Relaxed structures: Pn-3m Ag2O(110) on P3221 SiO2(10-11)

2 cells of Ag2O(110) on 2 of SiO2(10-11), with [001] along [1-210]; the film is strained by +3.1% and +2.3% in the plane and −5.5% along its normal. The learned potential PET-MAD placed the film on the substrate, for up to three pairs of terminations. DFT then relaxed up to 6 Å on each side of the interface, with the rest of the substrate held and the rest of the film rigid, and the same atoms of each slab alone.

The interface (56 Ag, 100 O and 36 Si atoms), relaxed in r2SCAN+rVV10:
192
Lattice="4.874 0 0 0 13.6808 0 0 0 53.76" pbc="T T F"
O 3.217 0.142 6.771
O 0.78 6.982 6.771
O 3.18 5.485 6.918
O 0.743 12.325 6.918
Si 2.142 6.693 7.381
Si 4.579 13.533 7.381
O 1.702 3.316 7.503
O 4.139 10.157 7.503
Si 2.88 4.304 7.961
Si 0.443 11.144 7.961
O 0.51 1.047 8.115
O 2.947 7.887 8.115
Si 0.67 2.579 8.508
O 4.133 3.442 8.525
Si 3.107 9.419 8.508
O 1.696 10.282 8.525
O 1.983 5.482 8.96
O 4.42 12.323 8.96
O 1.455 2.608 9.958
O 3.892 9.449 9.958
O 3.413 0.697 10.329
Si 1.172 5.924 10.35
O 0.976 7.538 10.329
Si 3.609 12.764 10.35
O 4.59 5.261 10.551
O 2.153 12.101 10.551
Si 2.519 1.904 10.968
Si 0.082 8.745 10.968
O 3.544 3.045 11.547
O 2.13 5.372 11.526
O 1.107 9.886 11.547
O 4.567 12.213 11.526
Si 3.569 4.657 11.673
Si 1.132 11.497 11.673
O 1.675 1.264 12.183
O 4.112 8.105 12.183
O 4.112 5.041 13.142
O 1.675 11.881 13.142
Si 1.132 1.648 13.652
Si 3.569 8.488 13.652
O 4.529 1.033 13.847
O 1.107 3.26 13.778
O 2.092 7.874 13.847
O 3.544 10.1 13.778
Si 0.173 4.455 14.323
Si 2.61 11.295 14.323
O 2.092 1.036 14.8
O 4.529 7.876 14.8
O 1.107 5.65 14.868
O 3.544 12.49 14.868
Si 3.569 0.421 14.995
Si 1.132 7.262 14.995
O 4.112 3.869 15.505
O 1.675 10.709 15.505
O 4.112 0.805 16.463
O 1.675 7.645 16.463
Si 3.569 4.253 16.973
Si 1.132 11.093 16.973
O 3.544 5.864 17.1
O 1.107 12.705 17.1
O 2.092 3.638 17.168
O 4.529 10.478 17.168
Si 0.173 0.219 17.645
Si 2.61 7.059 17.645
O 4.529 3.641 18.122
O 2.092 10.481 18.122
O 1.107 1.414 18.19
O 3.544 8.255 18.19
Si 1.132 3.026 18.317
Si 3.569 9.866 18.317
O 1.675 6.474 18.826
O 4.112 13.314 18.826
O 1.675 3.41 19.785
O 4.112 10.25 19.785
Si 3.603 0.038 20.304
Si 1.069 6.859 20.269
O 3.601 1.655 20.416
O 4.445 6.271 20.408
O 1.071 8.465 20.434
O 2.102 13.178 20.497
Si 2.622 2.818 20.96
Si 0.214 9.724 20.964
O 2.006 6.209 21.411
O 1.219 10.898 21.4
O 4.549 13.066 21.439
O 3.538 4.032 21.491
Si 3.506 5.645 21.572
Si 1.179 12.499 21.635
O 1.716 2.206 22.157
O 4.228 9.288 22.257
O 4.071 6.076 23.012
O 1.703 12.818 23.11
Si 1.165 2.647 23.61
O 1.089 4.262 23.637
Si 3.705 9.48 23.764
O 4.575 2.055 23.887
O 2.378 8.556 23.851
O 3.358 11.001 24.135
Si 0 5.336 24.206
Si 2.498 12.364 24.458
O 3.605 13.525 24.738
O 2.125 2.097 24.798
O 0.949 6.512 24.826
O 4.837 8.949 24.838
Si 3.591 1.432 25.004
Si 1.334 8.058 24.968
O 3.956 4.652 25.297
O 1.538 12.237 25.709
Ag 2.214 4.963 26.393
O 2.079 8.213 26.413
O 4.035 1.65 26.566
Ag 1.381 10.365 26.76
Ag 0.052 13.402 27.229
Ag 4.705 3.552 27.385
Ag 3.891 6.919 27.443
O 0.654 5.493 27.806
Ag 3.772 9.803 28.042
O 0.261 11.542 28.257
Ag 2.724 1.47 28.368
Ag 1.439 8.177 28.469
Ag 2.168 5.193 29.168
Ag 2.097 11.883 29.164
O 1.38 1.64 30.027
Ag 4.857 0.091 30.212
Ag 0.04 3.228 30.272
O 0.803 8.488 30.433
Ag 4.592 6.708 30.526
O 3.646 4.859 30.583
Ag 4.673 10.345 30.634
O 3.601 12.163 30.597
Ag 2.147 1.608 31.993
Ag 2.144 5.028 31.993
Ag 2.147 8.449 31.993
Ag 2.144 11.869 31.993
O 3.449 1.609 33.575
Ag 4.589 3.313 33.577
O 0.843 5.028 33.575
Ag 4.581 6.739 33.573
O 3.449 8.449 33.575
Ag 4.589 10.154 33.577
O 0.843 11.869 33.575
Ag 4.581 13.579 33.573
Ag 2.144 1.608 35.154
Ag 2.147 5.029 35.153
Ag 2.144 8.449 35.154
Ag 2.147 11.869 35.153
O 0.843 1.608 36.735
Ag 4.581 3.318 36.733
O 3.449 5.029 36.735
Ag 4.589 6.734 36.737
O 0.843 8.449 36.735
Ag 4.581 10.159 36.733
O 3.449 11.869 36.735
Ag 4.589 13.574 36.737
Ag 2.147 1.608 38.313
Ag 2.144 5.028 38.314
Ag 2.147 8.449 38.313
Ag 2.144 11.869 38.314
O 3.449 1.609 39.895
Ag 4.589 3.313 39.897
O 0.843 5.028 39.895
Ag 4.581 6.739 39.893
O 3.449 8.449 39.895
Ag 4.589 10.154 39.897
O 0.843 11.869 39.895
Ag 4.581 13.579 39.893
Ag 2.144 1.608 41.474
Ag 2.147 5.029 41.474
Ag 2.144 8.449 41.474
Ag 2.147 11.869 41.474
O 3.474 5.037 43.026
O 3.474 11.878 43.026
Ag 4.641 3.321 43.063
Ag 4.646 6.749 43.066
Ag 4.641 10.161 43.063
Ag 4.646 13.589 43.066
O 0.953 1.616 43.151
O 0.953 8.456 43.151
Ag 1.94 5.034 44.466
Ag 1.94 11.875 44.466
Ag 2.34 1.624 44.707
Ag 2.34 8.464 44.707
Ag 0.042 0.026 46.136
Ag 0.044 3.23 46.143
Ag 0.042 6.867 46.136
Ag 0.044 10.07 46.143
O 3.678 1.629 46.247
O 3.678 8.47 46.247
O 1.013 5.05 46.391
O 1.013 11.89 46.391
Ag 3.125 5.051 46.961
Ag 3.125 11.891 46.961

The strained slab of Pn-3m Ag2O(110) alone (56 Ag and 28 O atoms), relaxed in r2SCAN+rVV10:
84
Lattice="4.874 0 0 0 13.6808 0 0 0 33.6" pbc="T T F"
Ag 2.921 4.227 6.641
Ag 2.214 9.92 6.588
O 0.919 4.844 7.133
O 3.743 1.38 7.245
O 3.409 8.198 7.222
O 0.958 11.538 7.263
Ag 0.134 2.944 7.436
Ag 4.57 6.503 7.39
Ag 4.807 13.329 7.495
Ag 4.639 9.858 7.748
Ag 2.445 1.5 8.825
Ag 2.176 8.159 8.898
Ag 2.232 11.796 8.887
Ag 1.852 5.071 9.05
O 1.039 1.623 10.364
O 3.435 4.959 10.433
Ag 4.655 3.275 10.46
Ag 4.574 6.679 10.508
O 0.867 8.387 10.495
O 3.538 11.901 10.502
Ag 4.737 13.595 10.476
Ag 4.663 10.162 10.608
Ag 2.2 1.586 12.053
Ag 2.197 5.006 12.054
Ag 2.2 8.427 12.053
Ag 2.197 11.847 12.054
O 3.502 1.587 13.635
Ag 4.643 3.291 13.637
O 0.896 5.006 13.635
Ag 4.634 6.716 13.633
O 3.502 8.427 13.635
Ag 4.643 10.132 13.637
O 0.896 11.847 13.635
Ag 4.634 13.557 13.633
Ag 2.197 1.586 15.214
Ag 2.2 5.006 15.213
Ag 2.197 8.426 15.214
Ag 2.2 11.847 15.213
O 0.896 1.586 16.795
Ag 4.634 3.296 16.793
O 3.502 5.007 16.795
Ag 4.643 6.711 16.797
O 0.896 8.426 16.795
Ag 4.634 10.137 16.793
O 3.502 11.847 16.795
Ag 4.643 13.552 16.797
Ag 2.2 1.586 18.374
Ag 2.197 5.006 18.374
Ag 2.2 8.427 18.374
Ag 2.197 11.847 18.374
O 3.502 1.587 19.955
Ag 4.643 3.291 19.957
O 0.896 5.006 19.955
Ag 4.634 6.716 19.953
O 3.502 8.427 19.955
Ag 4.643 10.132 19.957
O 0.896 11.847 19.955
Ag 4.634 13.557 19.953
Ag 2.197 1.586 21.534
Ag 2.2 5.006 21.534
Ag 2.197 8.426 21.534
Ag 2.2 11.847 21.534
Ag 4.694 3.299 23.123
O 3.527 5.015 23.086
Ag 4.699 6.726 23.126
Ag 4.694 10.139 23.123
O 3.527 11.855 23.086
Ag 4.699 13.567 23.126
O 1.006 1.594 23.211
O 1.006 8.434 23.211
Ag 1.993 5.012 24.526
Ag 1.993 11.853 24.526
Ag 2.393 1.602 24.767
Ag 2.393 8.442 24.767
Ag 0.095 0.004 26.196
Ag 0.098 3.208 26.203
Ag 0.095 6.845 26.196
Ag 0.098 10.048 26.203
O 3.731 1.607 26.307
O 3.731 8.448 26.307
O 1.066 5.027 26.451
O 1.066 11.868 26.451
Ag 3.178 5.029 27.021
Ag 3.178 11.869 27.021

The interface (56 Ag, 100 O and 36 Si atoms), relaxed in r2SCAN+rVV10:
192
Lattice="4.874 0 0 0 13.6808 0 0 0 56" pbc="T T F"
O 4.256 2.595 7.278
O 1.819 9.435 7.278
Si 3.633 3.105 8.571
Si 1.196 9.945 8.571
O 3.651 4.836 8.771
O 1.214 11.677 8.771
O 2.072 2.795 8.959
O 4.509 9.635 8.959
Si 3.029 5.871 9.734
Si 0.592 12.712 9.734
O 1.151 0.482 9.829
O 3.588 7.322 9.829
Si 1.095 2.146 10.02
O 4.458 2.668 9.967
Si 3.532 8.986 10.02
O 2.021 9.509 9.967
O 1.733 5.514 10.576
O 4.17 12.354 10.576
O 1.631 2.411 11.528
O 4.068 9.251 11.528
Si 1.123 5.906 12.05
Si 3.56 12.747 12.05
O 4.487 5.304 12.145
O 2.05 12.145 12.145
O 3.544 0.659 12.153
O 1.107 7.499 12.153
Si 2.595 1.862 12.679
Si 0.158 8.702 12.679
O 3.544 3.045 13.224
O 2.075 5.252 13.165
O 1.107 9.886 13.224
O 4.512 12.092 13.165
Si 3.569 4.657 13.351
Si 1.132 11.497 13.351
O 1.675 1.264 13.861
O 4.112 8.105 13.861
O 4.112 5.041 14.819
O 1.675 11.881 14.819
Si 1.132 1.648 15.329
Si 3.569 8.488 15.329
O 4.529 1.033 15.524
O 1.107 3.26 15.456
O 2.092 7.874 15.524
O 3.544 10.1 15.456
Si 0.173 4.455 16.001
Si 2.61 11.295 16.001
O 2.092 1.036 16.478
O 1.107 5.65 16.546
O 4.529 7.876 16.478
O 3.544 12.49 16.546
Si 3.569 0.421 16.673
Si 1.132 7.262 16.673
O 4.112 3.869 17.183
O 1.675 10.709 17.183
O 4.112 0.805 18.141
O 1.675 7.645 18.141
Si 3.569 4.253 18.651
Si 1.132 11.093 18.651
O 2.092 3.638 18.846
O 3.544 5.864 18.777
O 4.529 10.478 18.846
O 1.107 12.705 18.777
Si 0.173 0.219 19.323
Si 2.61 7.059 19.323
O 4.529 3.641 19.799
O 2.092 10.481 19.799
O 1.107 1.414 19.867
O 3.544 8.255 19.867
Si 1.132 3.026 19.994
Si 3.569 9.866 19.994
O 1.675 6.474 20.504
O 4.112 13.314 20.504
O 1.675 3.41 21.462
O 4.112 10.25 21.462
Si 1.117 6.836 21.981
Si 3.636 13.668 22.019
O 3.525 1.601 22.104
O 1.074 8.443 22.082
O 4.524 6.199 22.205
O 2.199 12.994 22.27
Si 2.581 2.787 22.65
Si 0.158 9.645 22.655
O 2.076 6.218 23.124
O 4.648 13.092 23.132
O 3.508 3.982 23.217
O 1.121 10.802 23.21
Si 3.541 5.59 23.338
Si 1.208 12.405 23.406
O 1.519 2.243 23.719
O 4.079 9.065 23.814
O 4.032 5.956 24.841
O 1.709 12.702 24.906
O 4.207 1.801 25.053
Si 0.821 2.425 25.157
Si 3.587 9.346 25.329
O 0.85 4.024 25.545
O 2.153 8.617 25.477
O 3.561 10.957 25.574
Si 0.027 5.32 26.055
O 1.752 1.656 26.222
Si 2.612 12.169 26.181
Si 3.349 1.398 26.409
O 4.601 8.675 26.39
O 1.065 6.431 26.598
O 3.537 13.465 26.598
Si 1.219 8.086 26.709
O 3.928 2.431 27.491
Ag 3.244 4.439 27.624
Ag 1.441 11.09 27.954
O 1.73 8.589 28.122
O 3.53 6.293 28.732
O 1.693 3.598 28.958
Ag 3.931 8.441 28.995
Ag 0.347 1.947 29.315
Ag 0.317 5.12 29.322
Ag 4.077 12.261 29.326
O 4.789 10.363 29.354
O 3.68 0.546 29.508
Ag 2.398 6.538 30.491
Ag 2.663 3.417 30.724
Ag 1.5 10.086 30.685
Ag 2.144 0.22 30.779
O 0.913 6.808 31.978
Ag 4.373 8.322 31.993
O 3.103 9.955 32.025
O 0.679 13.313 32.145
Ag 4.279 11.674 32.157
Ag 4.6 1.463 32.286
Ag 4.705 5.057 32.256
O 3.657 3.286 32.522
Ag 1.983 3.171 33.723
Ag 1.986 6.592 33.723
Ag 1.983 10.012 33.723
Ag 1.986 13.432 33.723
Ag 4.428 1.456 35.306
O 0.682 3.171 35.304
Ag 4.42 4.882 35.303
O 3.288 6.592 35.304
Ag 4.428 8.297 35.306
O 0.682 10.012 35.304
Ag 4.42 11.722 35.303
O 3.288 13.433 35.304
Ag 1.986 3.172 36.883
Ag 1.983 6.592 36.883
Ag 1.986 10.012 36.883
Ag 1.983 13.432 36.883
Ag 4.42 1.461 38.463
O 3.288 3.172 38.464
Ag 4.428 4.877 38.467
O 0.682 6.592 38.464
Ag 4.42 8.302 38.463
O 3.288 10.012 38.464
Ag 4.428 11.717 38.467
O 0.682 13.432 38.464
Ag 1.983 3.171 40.043
Ag 1.986 6.592 40.043
Ag 1.983 10.012 40.043
Ag 1.986 13.432 40.043
Ag 4.428 1.456 41.627
O 0.682 3.171 41.624
Ag 4.42 4.882 41.623
O 3.288 6.592 41.624
Ag 4.428 8.297 41.627
O 0.682 10.012 41.624
Ag 4.42 11.722 41.623
O 3.288 13.433 41.624
Ag 1.986 3.172 43.203
Ag 1.983 6.592 43.203
Ag 1.986 10.012 43.203
Ag 1.983 13.432 43.203
Ag 4.479 1.464 44.793
O 3.313 3.18 44.755
Ag 4.485 4.892 44.795
Ag 4.479 8.305 44.793
O 3.313 10.021 44.755
Ag 4.485 11.732 44.795
O 0.792 6.599 44.881
O 0.792 13.44 44.881
Ag 1.779 3.177 46.196
Ag 1.779 10.018 46.196
Ag 2.179 6.607 46.436
Ag 2.179 13.448 46.436
Ag 4.757 1.373 47.872
Ag 4.755 5.01 47.865
Ag 4.757 8.213 47.872
Ag 4.755 11.85 47.865
O 3.516 6.613 47.977
O 3.516 13.453 47.977
O 0.852 3.193 48.12
O 0.852 10.033 48.12
Ag 2.964 3.194 48.691
Ag 2.964 10.034 48.691
